Relaxed structures from a DFT study of Co at the Σ13 (431)[-111] symmetric tilt grain boundary in fcc Cu

They can include metastable forms and reference structures, such as a clean host or a free molecule. Learned potentials proposed many of the starting structures, and made any amorphous part.

A bicrystal and its third vector (CoCu203, net moment 2 μB), relaxed in r2SCAN:
204
Lattice="8.2576 5.2632 -0.0023 -2.0644 10.5264 -0.0014 -0.0042 -0.0042 24.421" pbc="T T T"
Cu -0.004 1.452 0.002
Cu 4.104 2.831 -0.001
Cu 1.801 4.195 -0.001
Cu 4.055 5.261 -0.001
Cu 2.06 6.716 0.002
Cu -0.025 8.094 0.002
Cu 6.168 8.094 0
Cu 3.865 9.457 -0.001
Cu -0.074 10.523 -0.002
Cu 6.119 10.523 -0.001
Cu 4.124 11.979 -0.002
Cu 5.929 14.72 -0.001
Cu 0.02 5.762 1.17
Cu 6.214 5.762 1.168
Cu 2.085 11.025 1.166
Cu 2.093 2.026 1.321
Cu 4.157 7.289 1.321
Cu 6.222 12.551 1.321
Cu -0.043 3.345 1.595
Cu 2.022 8.609 1.596
Cu 4.086 13.871 1.593
Cu 4.134 4.701 2.216
Cu 0.005 9.964 2.219
Cu 6.198 9.964 2.217
Cu 0.053 0.9 2.398
Cu 2.118 6.163 2.398
Cu 4.182 11.426 2.394
Cu 0.014 7.598 2.758
Cu 6.207 7.598 2.755
Cu 2.078 12.861 2.755
Cu 2.033 3.755 3.073
Cu 4.097 9.019 3.073
Cu 6.161 14.281 3.072
Cu 0.018 5.147 3.519
Cu 6.212 5.147 3.517
Cu 2.083 10.411 3.52
Cu 2.084 1.337 3.809
Cu 4.148 6.6 3.808
Cu 6.213 11.863 3.809
Cu 0.001 2.73 4.143
Cu 2.065 7.994 4.144
Cu 4.13 13.256 4.141
Cu 4.116 4.135 4.569
Cu -0.013 9.398 4.572
Cu 6.18 9.398 4.57
Cu 0.011 0.305 4.87
Cu 2.076 5.568 4.87
Cu 4.14 10.832 4.867
Cu 0.01 6.985 5.22
Cu 6.203 6.985 5.217
Cu 2.075 12.249 5.217
Cu 2.054 3.137 5.574
Cu 4.118 8.4 5.574
Cu 6.181 13.662 5.575
Cu -0.005 4.544 5.942
Cu 6.188 4.543 5.94
Cu 2.059 9.808 5.943
Cu 4.129 5.981 6.268
Cu 0 11.244 6.266
Cu 6.193 11.244 6.269
Cu 0.006 2.125 6.634
Cu 2.07 7.388 6.633
Cu 4.135 12.651 6.634
Cu 4.115 3.538 6.992
Cu -0.016 8.801 6.993
Cu 6.179 8.802 6.99
Cu 2.049 4.956 7.339
Cu 4.113 10.219 7.341
Cu 6.177 15.482 7.339
Cu 0.008 6.388 7.642
Cu 6.201 6.389 7.639
Cu 2.072 11.652 7.641
Cu 2.058 2.532 8.063
Cu 4.122 7.795 8.064
Cu 6.186 13.057 8.067
Cu -0.023 3.925 8.402
Cu 2.039 9.188 8.402
Cu 4.106 14.452 8.398
Cu 4.108 5.377 8.692
Cu -0.023 10.639 8.688
Cu 6.171 10.64 8.692
Cu 0.025 1.506 9.132
Cu 2.091 6.767 9.131
Cu 4.154 12.03 9.136
Cu 6.173 8.191 9.45
Cu 4.11 2.926 9.456
Cu -0.019 8.19 9.454
Cu 2.01 4.362 9.816
Cu 4.068 9.625 9.816
Cu 6.138 14.889 9.814
Cu -0.006 5.823 9.998
Cu 6.187 5.825 9.996
Cu 2.052 11.086 9.998
Cu 2.095 1.916 10.601
Cu 4.166 7.177 10.605
Cu 6.233 12.441 10.611
Cu -0.039 3.236 10.885
Cu 2.029 8.487 10.886
Cu 4.097 13.76 10.883
Cu 4.107 4.762 11.043
Cu -0.022 10.025 11.045
Cu 6.167 10.024 11.041
Cu 0.259 1.063 12.196
Cu 2.054 3.797 12.21
Cu 0.063 5.259 12.216
Cu 6.266 5.255 12.214
Cu 2.32 6.319 12.195
Cu 0.017 7.687 12.207
Cu 6.212 7.683 12.205
Cu 4.132 9.056 12.21
Cu 2.145 10.499 12.216
Cu 4.387 11.588 12.194
Co 2.072 12.939 12.205
Cu 6.193 14.33 12.21
Cu 4.101 4.757 13.377
Cu -0.028 10.019 13.38
Cu 6.161 10.018 13.379
Cu -0.044 3.227 13.535
Cu 2.024 8.478 13.534
Cu 4.092 13.753 13.531
Cu 2.088 1.909 13.812
Cu 4.159 7.17 13.808
Cu 6.227 12.434 13.802
Cu -0.017 5.814 14.433
Cu 6.176 5.817 14.43
Cu 2.041 11.079 14.425
Cu 2.001 4.354 14.605
Cu 4.059 9.617 14.604
Cu 6.129 14.882 14.607
Cu 4.103 2.919 14.962
Cu -0.026 8.183 14.968
Cu 6.165 8.183 14.968
Cu 0.017 1.499 15.292
Cu 2.083 6.76 15.293
Cu 4.146 12.023 15.28
Cu 4.097 5.37 15.729
Cu -0.033 10.632 15.729
Cu 6.16 10.632 15.728
Cu -0.032 3.916 16.023
Cu 2.03 9.179 16.022
Cu 4.097 14.444 16.019
Cu 2.05 2.523 16.355
Cu 4.114 7.788 16.354
Cu 6.178 13.049 16.351
Cu -0.001 6.381 16.785
Cu 6.192 6.382 16.783
Cu 2.064 11.645 16.778
Cu 2.039 4.948 17.08
Cu 4.103 10.211 17.078
Cu 6.167 15.474 17.081
Cu 4.106 3.531 17.427
Cu -0.025 8.793 17.431
Cu 6.17 8.794 17.429
Cu -0.002 2.117 17.791
Cu 2.062 7.381 17.791
Cu 4.126 12.643 17.783
Cu 4.12 5.973 18.152
Cu -0.009 11.236 18.151
Cu 6.184 11.236 18.151
Cu -0.014 4.536 18.483
Cu 6.179 4.535 18.481
Cu 2.05 9.8 18.481
Cu 2.045 3.129 18.845
Cu 4.109 8.392 18.845
Cu 6.173 13.654 18.844
Cu 0.002 6.978 19.205
Cu 6.195 6.978 19.204
Cu 2.066 12.241 19.2
Cu 4.131 10.824 19.549
Cu 0.003 0.297 19.554
Cu 2.067 5.56 19.554
Cu 4.107 4.128 19.85
Cu -0.022 9.391 19.852
Cu 6.171 9.391 19.85
Cu -0.007 2.723 20.281
Cu 2.057 7.986 20.28
Cu 4.121 13.249 20.276
Cu 2.075 1.329 20.611
Cu 4.14 6.593 20.611
Cu 6.204 11.855 20.61
Cu 0.01 5.14 20.905
Cu 6.203 5.139 20.903
Cu 2.074 10.403 20.904
Cu 2.024 3.747 21.347
Cu 4.088 9.011 21.347
Cu 6.152 14.274 21.347
Cu 0.005 7.59 21.666
Cu 6.199 7.59 21.665
Cu 2.07 12.853 21.662
Cu 0.045 0.892 22.027
Cu 2.109 6.155 22.026
Cu 4.173 11.419 22.022
Cu 4.125 4.693 22.204
Cu -0.004 9.956 22.205
Cu 6.189 9.957 22.203
Cu -0.051 3.337 22.83
Cu 2.013 8.601 22.829
Cu 4.077 13.863 22.824
Cu 2.085 2.018 23.099
Cu 4.149 7.281 23.098
Cu 6.214 12.543 23.098
Cu 0.012 5.754 23.254
Cu 6.205 5.754 23.252
Cu 2.076 11.017 23.25

A bicrystal and its third vector (Cu204), relaxed in r2SCAN:
204
Lattice="8.2576 5.2632 0 -2.0644 10.5264 0 0 0 24.4184" pbc="T T T"
Cu -0.002 1.454 0
Cu 4.106 2.832 0
Cu 1.803 4.195 0
Cu 4.058 5.262 0
Cu 2.063 6.717 0
Cu -0.023 8.096 0
Cu 6.171 8.096 0
Cu 3.868 9.459 0
Cu -0.071 10.525 0
Cu 6.122 10.525 0
Cu 4.127 11.98 0
Cu 5.932 14.722 0
Cu 0.023 5.763 1.168
Cu 6.216 5.763 1.168
Cu 2.087 11.027 1.168
Cu 2.096 2.027 1.322
Cu 4.16 7.29 1.322
Cu 6.224 12.553 1.322
Cu -0.04 3.347 1.594
Cu 2.024 8.61 1.594
Cu 4.089 13.873 1.594
Cu 4.136 4.702 2.217
Cu 0.007 9.966 2.217
Cu 6.201 9.966 2.217
Cu 0.056 0.901 2.396
Cu 2.12 6.164 2.396
Cu 4.185 11.428 2.396
Cu 0.016 7.599 2.756
Cu 6.21 7.599 2.756
Cu 2.081 12.862 2.756
Cu 2.035 3.757 3.074
Cu 4.099 9.02 3.074
Cu 6.164 14.283 3.074
Cu 0.021 5.149 3.518
Cu 6.214 5.149 3.518
Cu 2.085 10.412 3.518
Cu 2.086 1.338 3.81
Cu 4.151 6.602 3.81
Cu 6.215 11.865 3.81
Cu 0.003 2.731 4.142
Cu 2.068 7.995 4.142
Cu 4.132 13.258 4.142
Cu 4.118 4.136 4.57
Cu -0.011 9.4 4.57
Cu 6.183 9.4 4.57
Cu 0.014 0.306 4.869
Cu 2.078 5.569 4.869
Cu 4.143 10.833 4.869
Cu 0.013 6.987 5.218
Cu 6.206 6.987 5.218
Cu 2.077 12.25 5.218
Cu 2.055 3.137 5.576
Cu 4.12 8.401 5.576
Cu 6.184 13.664 5.576
Cu -0.003 4.545 5.94
Cu 6.191 4.545 5.94
Cu 2.062 9.808 5.94
Cu 4.131 5.982 6.269
Cu 0.003 11.245 6.269
Cu 6.196 11.245 6.269
Cu 0.009 2.126 6.633
Cu 2.073 7.389 6.633
Cu 4.138 12.652 6.633
Cu 4.116 3.54 6.991
Cu -0.013 8.803 6.991
Cu 6.18 8.803 6.991
Cu 2.051 4.957 7.341
Cu 4.115 10.22 7.341
Cu 6.179 15.483 7.341
Cu 0.011 6.39 7.639
Cu 6.204 6.39 7.639
Cu 2.075 11.653 7.639
Cu 2.061 2.532 8.067
Cu 4.125 7.795 8.067
Cu 6.19 13.058 8.067
Cu -0.022 3.925 8.4
Cu 2.042 9.188 8.4
Cu 4.107 14.451 8.4
Cu 4.108 5.378 8.692
Cu -0.021 10.641 8.692
Cu 6.172 10.641 8.692
Cu 0.03 1.507 9.136
Cu 2.094 6.77 9.136
Cu 4.158 12.033 9.136
Cu 4.112 2.927 9.453
Cu -0.016 8.19 9.453
Cu 6.177 8.19 9.453
Cu 2.009 4.362 9.813
Cu 4.073 9.625 9.813
Cu 6.137 14.888 9.813
Cu -0.007 5.824 9.992
Cu 6.186 5.824 9.992
Cu 2.057 11.087 9.992
Cu 2.105 1.916 10.615
Cu 4.169 7.18 10.615
Cu 6.233 12.443 10.615
Cu -0.031 3.236 10.887
Cu 2.033 8.5 10.887
Cu 4.098 13.763 10.887
Cu 4.106 4.763 11.041
Cu -0.023 10.026 11.041
Cu 6.17 10.026 11.041
Cu 0.261 1.068 12.209
Cu 2.066 3.81 12.209
Cu 0.071 5.265 12.209
Cu 6.265 5.265 12.209
Cu 2.325 6.331 12.209
Cu 0.023 7.694 12.209
Cu 6.216 7.694 12.209
Cu 4.131 9.073 12.209
Cu 2.136 10.528 12.209
Cu 4.39 11.594 12.209
Cu 2.087 12.957 12.209
Cu 6.195 14.336 12.209
Cu 4.106 4.763 13.377
Cu -0.023 10.026 13.377
Cu 6.17 10.026 13.377
Cu -0.031 3.236 13.531
Cu 2.033 8.5 13.531
Cu 4.098 13.763 13.531
Cu 2.105 1.916 13.803
Cu 4.169 7.18 13.803
Cu 6.233 12.443 13.803
Cu -0.007 5.824 14.426
Cu 6.186 5.824 14.426
Cu 2.057 11.087 14.426
Cu 2.009 4.362 14.605
Cu 4.073 9.625 14.605
Cu 6.137 14.888 14.605
Cu 4.112 2.927 14.965
Cu -0.016 8.19 14.965
Cu 6.177 8.19 14.965
Cu 0.03 1.507 15.283
Cu 2.094 6.77 15.283
Cu 4.158 12.033 15.283
Cu 4.108 5.378 15.727
Cu -0.021 10.641 15.727
Cu 6.172 10.641 15.727
Cu -0.022 3.925 16.019
Cu 2.042 9.188 16.019
Cu 4.107 14.451 16.019
Cu 2.061 2.532 16.351
Cu 4.125 7.795 16.351
Cu 6.19 13.058 16.351
Cu 0.011 6.39 16.779
Cu 6.204 6.39 16.779
Cu 2.075 11.653 16.779
Cu 2.051 4.957 17.078
Cu 4.115 10.22 17.078
Cu 6.179 15.483 17.078
Cu 4.116 3.54 17.427
Cu -0.013 8.803 17.427
Cu 6.18 8.803 17.427
Cu 0.009 2.126 17.785
Cu 2.073 7.389 17.785
Cu 4.138 12.652 17.785
Cu 4.131 5.982 18.15
Cu 0.003 11.245 18.15
Cu 6.196 11.245 18.15
Cu -0.003 4.545 18.478
Cu 6.191 4.545 18.478
Cu 2.062 9.808 18.478
Cu 2.055 3.137 18.843
Cu 4.12 8.401 18.843
Cu 6.184 13.664 18.843
Cu 0.013 6.987 19.201
Cu 6.206 6.987 19.201
Cu 2.077 12.25 19.201
Cu 0.014 0.306 19.55
Cu 2.078 5.569 19.55
Cu 4.143 10.833 19.55
Cu 4.118 4.136 19.848
Cu -0.011 9.4 19.848
Cu 6.183 9.4 19.848
Cu 0.003 2.731 20.276
Cu 2.068 7.995 20.276
Cu 4.132 13.258 20.276
Cu 2.086 1.338 20.609
Cu 4.151 6.602 20.609
Cu 6.215 11.865 20.609
Cu 0.021 5.149 20.901
Cu 6.214 5.149 20.901
Cu 2.085 10.412 20.901
Cu 2.035 3.757 21.345
Cu 4.099 9.02 21.345
Cu 6.164 14.283 21.345
Cu 0.016 7.599 21.663
Cu 6.21 7.599 21.663
Cu 2.081 12.862 21.663
Cu 0.056 0.901 22.022
Cu 2.12 6.164 22.022
Cu 4.185 11.428 22.022
Cu 4.136 4.702 22.201
Cu 0.007 9.966 22.201
Cu 6.201 9.966 22.201
Cu -0.04 3.347 22.825
Cu 2.024 8.61 22.825
Cu 4.089 13.873 22.825
Cu 2.096 2.027 23.097
Cu 4.16 7.29 23.097
Cu 6.224 12.553 23.097
Cu 0.023 5.763 23.25
Cu 6.216 5.763 23.25
Cu 2.087 11.027 23.25

A bicrystal and its third vector (CoCu67, net moment 2 μB), relaxed in r2SCAN:
68
Lattice="6.1932 0 -0.0007 2.0644 5.2632 -0.0013 -0.0028 -0.0049 24.4254" pbc="T T T"
Cu 6.177 1.47 0
Cu 4.096 2.849 0.004
Cu 1.789 4.208 0.009
Cu 4.136 0.507 1.167
Cu 2.085 2.036 1.322
Cu 6.144 3.353 1.6
Cu 4.125 4.702 2.212
Cu 6.239 0.901 2.393
Cu 4.137 2.338 2.758
Cu 2.027 3.758 3.076
Cu 6.205 5.149 3.517
Cu 2.079 1.336 3.807
Cu 6.191 2.73 4.143
Cu 4.113 4.137 4.569
Cu 6.201 0.305 4.868
Cu 4.136 1.722 5.217
Cu 2.053 3.135 5.575
Cu 6.188 4.543 5.94
Cu 2.063 0.716 6.268
Cu 6.199 2.124 6.633
Cu 4.116 3.536 6.992
Cu 2.05 4.952 7.34
Cu 4.137 1.123 7.641
Cu 2.059 2.531 8.065
Cu 6.175 3.924 8.401
Cu 2.046 0.109 8.69
Cu 6.221 1.499 9.126
Cu 4.115 2.924 9.455
Cu 2.016 4.361 9.822
Cu 4.127 0.557 10
Cu 2.106 1.906 10.597
Cu 6.167 3.211 10.883
Cu 4.123 4.756 11.046
Cu 6.472 1.049 12.21
Co 4.153 2.395 12.213
Cu 2.081 3.774 12.213
Cu 6.298 5.221 12.213
Cu 4.123 4.754 13.38
Cu 6.167 3.21 13.542
Cu 2.106 1.905 13.828
Cu 4.127 0.555 14.426
Cu 2.017 4.359 14.604
Cu 4.115 2.921 14.97
Cu 6.221 1.497 15.299
Cu 2.046 0.108 15.735
Cu 6.175 3.922 16.024
Cu 2.059 2.528 16.36
Cu 4.137 1.121 16.785
Cu 2.05 4.95 17.086
Cu 4.116 3.534 17.432
Cu 6.199 2.122 17.793
Cu 2.063 0.714 18.157
Cu 6.187 4.541 18.485
Cu 2.052 3.133 18.85
Cu 4.136 1.72 19.208
Cu 6.201 0.303 19.557
Cu 4.112 4.134 19.855
Cu 6.19 2.728 20.284
Cu 2.078 1.335 20.618
Cu 6.206 5.147 20.908
Cu 2.026 3.755 21.35
Cu 4.135 2.335 21.668
Cu 6.238 0.899 22.032
Cu 4.125 4.701 22.208
Cu 6.142 3.349 22.83
Cu 2.082 2.033 23.105
Cu 4.134 0.503 23.257
Cu 1.97 0.01 24.423

A bicrystal and its third vector (Cu68), relaxed in r2SCAN:
68
Lattice="6.1932 0 0 2.0644 5.2632 0 0 0 24.4161" pbc="T T T"
Cu 1.975 0.013 0
Cu 6.178 1.467 0
Cu 4.097 2.848 0
Cu 1.791 4.206 0
Cu 4.139 0.508 1.168
Cu 2.088 2.038 1.321
Cu 6.148 3.354 1.597
Cu 4.129 4.705 2.215
Cu 6.242 0.902 2.393
Cu 4.14 2.34 2.756
Cu 2.03 3.76 3.076
Cu 6.209 5.151 3.517
Cu 2.083 1.339 3.807
Cu 6.194 2.732 4.141
Cu 4.116 4.138 4.57
Cu 6.205 0.307 4.868
Cu 4.14 1.724 5.217
Cu 2.055 3.137 5.575
Cu 6.191 4.545 5.94
Cu 2.067 0.719 6.268
Cu 6.203 2.126 6.633
Cu 4.118 3.539 6.991
Cu 2.052 4.956 7.34
Cu 4.141 1.125 7.638
Cu 2.064 2.531 8.067
Cu 6.175 3.924 8.401
Cu 2.048 0.112 8.691
Cu 6.227 1.504 9.132
Cu 4.117 2.924 9.452
Cu 2.015 4.361 9.815
Cu 4.129 0.559 9.993
Cu 2.11 1.909 10.611
Cu 6.17 3.225 10.887
Cu 4.119 4.755 11.04
Cu 6.467 1.057 12.208
Cu 4.16 2.415 12.208
Cu 2.08 3.796 12.208
Cu 6.283 5.25 12.208
Cu 4.119 4.755 13.376
Cu 6.17 3.225 13.529
Cu 2.11 1.909 13.805
Cu 4.129 0.559 14.423
Cu 2.015 4.361 14.601
Cu 4.117 2.924 14.964
Cu 6.227 1.504 15.284
Cu 2.048 0.112 15.725
Cu 6.175 3.924 16.015
Cu 2.064 2.531 16.349
Cu 4.141 1.125 16.778
Cu 2.052 4.956 17.076
Cu 4.118 3.539 17.425
Cu 6.203 2.126 17.783
Cu 2.067 0.719 18.148
Cu 6.191 4.545 18.476
Cu 2.055 3.137 18.841
Cu 4.14 1.724 19.199
Cu 6.205 0.307 19.548
Cu 4.116 4.138 19.846
Cu 6.194 2.732 20.275
Cu 2.083 1.339 20.609
Cu 6.209 5.151 20.899
Cu 2.03 3.76 21.34
Cu 4.14 2.34 21.66
Cu 6.242 0.902 22.023
Cu 4.129 4.705 22.201
Cu 6.148 3.354 22.819
Cu 2.088 2.038 23.095
Cu 4.139 0.508 23.248
